Relaxed structures from a DFT study of an ordered monolayer of the phosphonic acid C18H39O3P (R-PO(OH)2 → RPO3H* + H*, R = octadecyl, H* on a surface anion) on bare α-Al2O3(0001)

They can include metastable forms, forms that only their symmetry keeps from distorting, and reference structures, such as a clean host or a free molecule. Many lattices were held, and may come from another functional. Learned potentials proposed many of the starting structures, and made any amorphous part.

A slab (24 Al, 36 C, 78 H, 42 O and 2 P atoms), relaxed in rev-vdW-DF2 with the first 15 atoms held:
182
Lattice="1.7966 12.4468 0 -4.4914 1.5559 0 0 0 54" pbc="T T F"
Al -4.49 1.556 1
Al -0.897 4.668 1
Al -1.796 9.335 1
O -1.574 0.59 1.137
O -3.192 2.625 1.137
O -0.621 3.009 1.137
O -2.472 5.258 1.137
O 0.401 5.737 1.137
O -1.519 7.677 1.137
O 1.121 8.369 1.137
O -0.498 10.404 1.137
O -2.417 12.344 1.137
Al -3.592 4.149 2.002
Al 0.001 7.261 2.002
Al -0.897 11.929 2.002
Al -1.799 2.076 2.294
Al -2.691 6.738 2.307
Al 0.899 9.856 2.302
O -0.223 1.632 3.278
O -2.185 3.67 3.288
O -3.869 5.605 3.291
O -1.098 6.293 3.313
O -3.085 8.34 3.324
O -0.271 8.718 3.322
O -2.019 10.947 3.303
O 0.487 11.438 3.292
O -1.201 13.373 3.282
Al -0.02 0.015 4.163
Al -0.887 4.654 4.187
Al -1.788 9.343 4.208
Al -3.58 4.136 4.633
Al -0.929 11.948 4.629
Al 0.024 7.252 4.652
O -3.381 2.495 5.439
O -0.586 3.23 5.512
O -2.277 5.159 5.477
O 0.258 5.596 5.542
O -1.498 7.913 5.508
O -2.471 12.515 5.49
O 0.399 12.92 5.451
O -3.179 9.835 5.576
O -0.752 10.326 5.557
Al -2.615 6.748 6.41
Al 0.804 9.896 6.416
Al -1.801 2.062 6.457
Al 1.77 12.418 6.739
Al -0.904 4.627 6.794
Al -1.799 9.307 6.869
O -2.985 1.123 7.54
O -0.441 1.483 7.614
O -2.031 3.538 7.597
O -1.292 6.176 7.608
O -2.956 8.181 7.71
O -0.207 8.878 7.689
O 0.651 11.312 7.693
O -3.878 5.604 7.923
O -2.058 10.887 7.993
Al -0.048 7.216 8.23
Al -3.56 3.787 8.331
Al -0.729 12.147 8.37
H -3.438 6.155 8.62
H -2.86 10.934 8.561
O -3.389 2.896 9.894
O -0.273 7.078 10.026
O -0.865 12.787 10.088
O -2.627 5.973 10.36
P -2.724 1.773 10.677
H 0.507 4.729 10.865
P -1.224 6.215 10.883
O -1.234 2.198 10.993
H -1.078 3.189 10.997
O -0.509 4.8 11.116
H -2.744 8.497 11.792
H -1.099 9.091 12.004
H 1.668 12.422 12.115
H -3.563 3.889 12.23
C -3.548 1.733 12.284
C -1.336 6.992 12.503
C -1.864 8.433 12.457
H -1.334 13.35 12.881
C -3.342 3.1 12.968
H -0.348 6.949 12.99
H -2.016 6.352 13.097
H -2.276 3.214 13.236
H 0.923 8.953 13.203
H -1.924 11.049 13.541
H 0.026 3.894 13.777
C -2.232 8.928 13.856
C -2.723 10.374 13.905
H -0.761 1.523 13.999
C -4.2 3.353 14.209
H -3.013 8.264 14.278
H -1.358 8.818 14.526
C 0.362 3.269 14.629
H 0.01 10.834 14.716
H -3.071 5.1 14.811
H -3.869 2.705 15.044
H -2.84 12.917 15.092
H -0.808 5.685 15.307
C -3.151 10.787 15.314
C 0.849 10.674 15.422
H -1.512 3.296 15.717
H 0.546 8.545 15.668
C -0.463 3.623 15.866
H -2.302 10.64 16.01
C -0.441 5.12 16.187
H 0.607 5.447 16.339
H -0.931 12.654 16.264
H -1.086 0.733 16.639
H -0.089 3.054 16.74
H -1.669 7.544 16.815
C 0.405 11.047 16.837
C -0.089 12.488 16.965
H -0.392 10.352 17.165
H -2.314 5.147 17.271
C -1.274 5.5 17.411
H 1.248 10.887 17.537
C -1.284 7.002 17.703
H -3.656 2.021 17.814
H -0.245 7.357 17.846
H -2.007 2.54 18.168
H -0.89 4.958 18.299
H -2.543 9.416 18.336
C -0.527 12.858 18.382
C -2.807 1.856 18.508
H -1.327 12.168 18.713
H -3.159 7.008 18.784
C -2.123 7.374 18.926
H 0.318 12.693 19.08
C -2.153 8.875 19.221
H -0.07 2.293 19.355
H -1.119 9.242 19.368
H -2.907 4.368 19.687
H -1.734 6.836 19.813
C -3.229 2.241 19.925
H 1.064 9.72 19.882
C -3.706 3.689 20.041
H -4.03 1.559 20.27
H 0.461 7.304 20.299
C -2.998 9.229 20.446
H -2.378 2.079 20.616
C -3.034 10.725 20.76
H -0.949 4.144 20.897
H -2.002 11.095 20.911
H -3.781 6.21 21.223
H -2.607 8.682 21.327
H 0.176 11.557 21.444
C -4.113 4.084 21.46
C -0.092 3.978 21.579
H -0.422 1.851 21.815
H -0.419 9.137 21.84
C 0.613 9.508 21.989
H -3.256 3.921 22.143
C 0.576 11.001 22.316
H -1.799 6.006 22.452
H 1.61 11.37 22.46
H -0.135 6.493 22.783
H 1.007 8.953 22.864
H -2.5 0.939 23.021
C -0.491 4.369 23.001
C -0.944 5.823 23.133
H -1.299 3.698 23.351
H -1.292 10.969 23.412
C -0.257 11.335 23.554
H 0.363 4.19 23.682
C -0.286 12.828 23.884
H -1.047 0.75 24.01
H -2.599 7.906 23.996
H -0.931 8.35 24.417
H 0.143 10.778 24.424
H -3.331 2.785 24.611
C -1.341 6.212 24.558
C -1.763 7.677 24.679
H -2.162 5.554 24.899
H -2.128 12.785 25.013
C -1.095 13.159 25.138
H -0.492 6.014 25.237
C -2.919 2.208 25.456
H -1.903 2.591 25.651
H -2.087 7.926 25.701
H -0.673 12.605 25.997
H -3.537 2.425 26.342

A slab (16 Al, 18 C, 39 H, 27 O and 1 P atoms), relaxed in rev-vdW-DF2 with the first 10 atoms held:
101
Lattice="2.6948 7.7793 0 -4.4914 1.5559 0 0 0 54" pbc="T T F"
Al -4.49 1.556 1
Al -0.897 4.668 1
O -1.574 0.59 1.137
O -3.192 2.625 1.137
O -0.621 3.009 1.137
O -2.472 5.258 1.137
O 0.401 5.737 1.137
O -1.519 7.677 1.137
Al -3.592 4.149 2.002
Al 0.001 7.261 2.002
Al -1.796 2.076 2.299
Al -2.692 6.742 2.302
O -0.218 1.621 3.294
O -2.193 3.665 3.292
O 0.616 4.05 3.294
O -1.11 6.295 3.303
O 1.401 6.782 3.302
O -0.281 8.713 3.313
Al -0.009 0.004 4.184
Al -0.895 4.667 4.189
Al -3.586 4.146 4.62
Al 0.007 7.274 4.653
O -1.363 0.48 5.53
O -3.375 2.514 5.495
O -0.6 3.223 5.49
O -2.27 5.145 5.462
O 0.226 5.648 5.523
O -1.542 7.888 5.528
Al -1.789 2.114 6.431
Al -2.711 6.678 6.399
Al -4.402 1.538 6.782
Al -0.87 4.686 6.825
O -2.034 3.583 7.62
O -1.335 6.278 7.645
H -0.588 6.918 7.626
O -2.89 1.103 7.665
O -0.386 1.547 7.732
O 0.667 4.256 7.66
O 1.527 6.851 7.888
Al -3.528 4.2 8.272
H 1.961 6.267 8.55
Al -1.624 0.763 8.89
O -3.571 3.851 10.024
O 2.305 7.874 10.092
O -2.377 1.601 10.322
P -3.651 2.414 10.624
C -3.821 2.644 12.406
H -0.933 7.586 12.358
H 0.185 2.074 12.512
H 1.599 7.638 12.546
H -2.808 2.731 12.84
C 2.531 7.792 13.115
C -1.26 8.006 13.328
H 1.442 5.239 13.411
H -1.132 5.178 13.523
H -0.34 8.164 13.924
C -2.169 7.008 14.047
H -0.464 0.411 14.101
C -1.491 5.695 14.435
H -3.316 4.546 14.619
H -1.369 2.924 14.754
H -0.588 5.911 15.039
H 1.923 5.931 14.964
C -2.414 4.764 15.222
C -1.757 3.451 15.65
H -3.583 2.298 15.779
H -1.62 0.701 15.966
H -2.78 5.295 16.124
H -0.87 3.669 16.275
C -2.703 2.52 16.411
C -2.054 1.208 16.85
H -1.171 7.803 16.866
H 0.77 6.213 17.109
H -3.099 3.05 17.3
H -1.2 1.424 17.522
C -0.326 8.029 17.546
H -1.474 5.527 18.025
C 0.331 6.721 17.991
H 0.462 3.94 18.283
H -0.773 8.533 18.425
C -0.628 5.764 18.698
H 1.183 6.949 18.66
H -1.792 3.301 19.226
C 0.031 4.463 19.16
H 0.147 1.693 19.468
H -1.076 6.277 19.573
H 0.887 4.698 19.821
C -0.932 3.524 19.887
C -0.294 2.211 20.343
H -2.13 1.067 20.36
H 2.464 7.211 20.608
H -1.356 4.048 20.766
C -1.28 1.272 21.039
H 0.553 2.429 21.022
H 0.177 6.577 21.518
C 2.032 7.726 21.487
H -1.715 1.787 21.918
H -4.304 1.705 22.164
C 1.029 6.804 22.18
H 1.491 5.847 22.473
H 0.624 7.274 23.091

A slab (16 Al, 18 C, 39 H, 27 O and 1 P atoms), relaxed in rev-vdW-DF2 with the first 10 atoms held:
101
Lattice="2.6948 7.7793 0 -4.4914 1.5559 0 0 0 54" pbc="T T F"
Al -4.49 1.556 1
Al -0.897 4.668 1
O -1.574 0.59 1.137
O -3.192 2.625 1.137
O -0.621 3.009 1.137
O -2.472 5.258 1.137
O 0.401 5.737 1.137
O -1.519 7.677 1.137
Al -3.592 4.149 2.002
Al 0.001 7.261 2.002
Al -1.796 2.076 2.299
Al -2.692 6.742 2.302
O -0.217 1.621 3.294
O -2.192 3.665 3.292
O 0.616 4.05 3.294
O -1.11 6.295 3.303
O 1.401 6.781 3.301
O -0.281 8.712 3.313
Al -0.009 0.004 4.184
Al -0.895 4.667 4.189
Al -3.586 4.146 4.62
Al 0.008 7.274 4.653
O -1.361 0.479 5.529
O -3.373 2.514 5.494
O -0.6 3.223 5.49
O -2.27 5.145 5.463
O 0.226 5.648 5.524
O -1.542 7.887 5.528
Al -1.788 2.114 6.43
Al -2.711 6.677 6.399
Al -4.4 1.537 6.781
Al -0.871 4.686 6.826
O -2.034 3.583 7.621
O -1.335 6.277 7.645
H -0.589 6.919 7.624
O -2.886 1.099 7.659
O -0.383 1.547 7.73
O 0.667 4.256 7.661
O 1.531 6.85 7.89
Al -3.528 4.201 8.273
H 1.966 6.267 8.551
Al -1.621 0.76 8.886
O -3.572 3.859 10.029
O 2.305 7.885 10.097
O -2.374 1.611 10.304
P -3.645 2.419 10.623
H -0.589 2.747 12.105
C -3.78 2.577 12.413
H -2.707 5.151 12.406
H -4.378 1.705 12.727
H -2.775 2.45 12.848
C 0.078 2.345 12.886
H -0.012 5.209 12.909
C 1.12 3.396 13.268
H -2.184 7.44 13.699
H -0.553 2.143 13.767
C 0.491 4.702 13.755
H 0.456 7.519 14.044
H -2.728 4.537 14.069
C 1.491 5.653 14.411
H -0.306 4.468 14.488
C 0.852 6.95 14.909
H -0.005 0.304 15.098
H -2.038 1.86 15.339
H -2.516 6.689 15.263
H -0.029 6.705 15.534
C 1.802 7.84 15.711
H 0.254 2.554 16.148
C -1.548 1.356 16.195
H -1.705 4.123 16.426
H 2.189 7.275 16.582
H -2.365 1.115 16.902
C -0.571 2.329 16.853
C -1.227 3.635 17.3
H 0.564 4.853 17.253
H -1.341 6.444 17.563
H -0.093 1.84 17.725
H -2.052 3.41 18.004
C -0.255 4.613 17.958
C -0.916 5.907 18.434
H 0.907 7.065 18.537
H 0.231 4.113 18.82
H -1.055 8.659 18.798
H -1.776 5.66 19.084
C 0.041 6.831 19.186
H -1.465 1.508 19.646
C -0.598 8.137 19.662
H -3.393 3.124 19.973
H 0.457 6.291 20.059
C -2.296 1.293 20.346
H -1.433 7.91 20.353
H -1.072 3.751 20.708
C -2.902 2.613 20.825
H -2.956 5.415 21.104
H -1.835 0.769 21.206
C -1.868 3.553 21.448
H -3.707 2.408 21.557
C -2.461 4.877 21.93
H -1.373 3.039 22.292
H -1.685 5.541 22.343
H -3.218 4.713 22.714
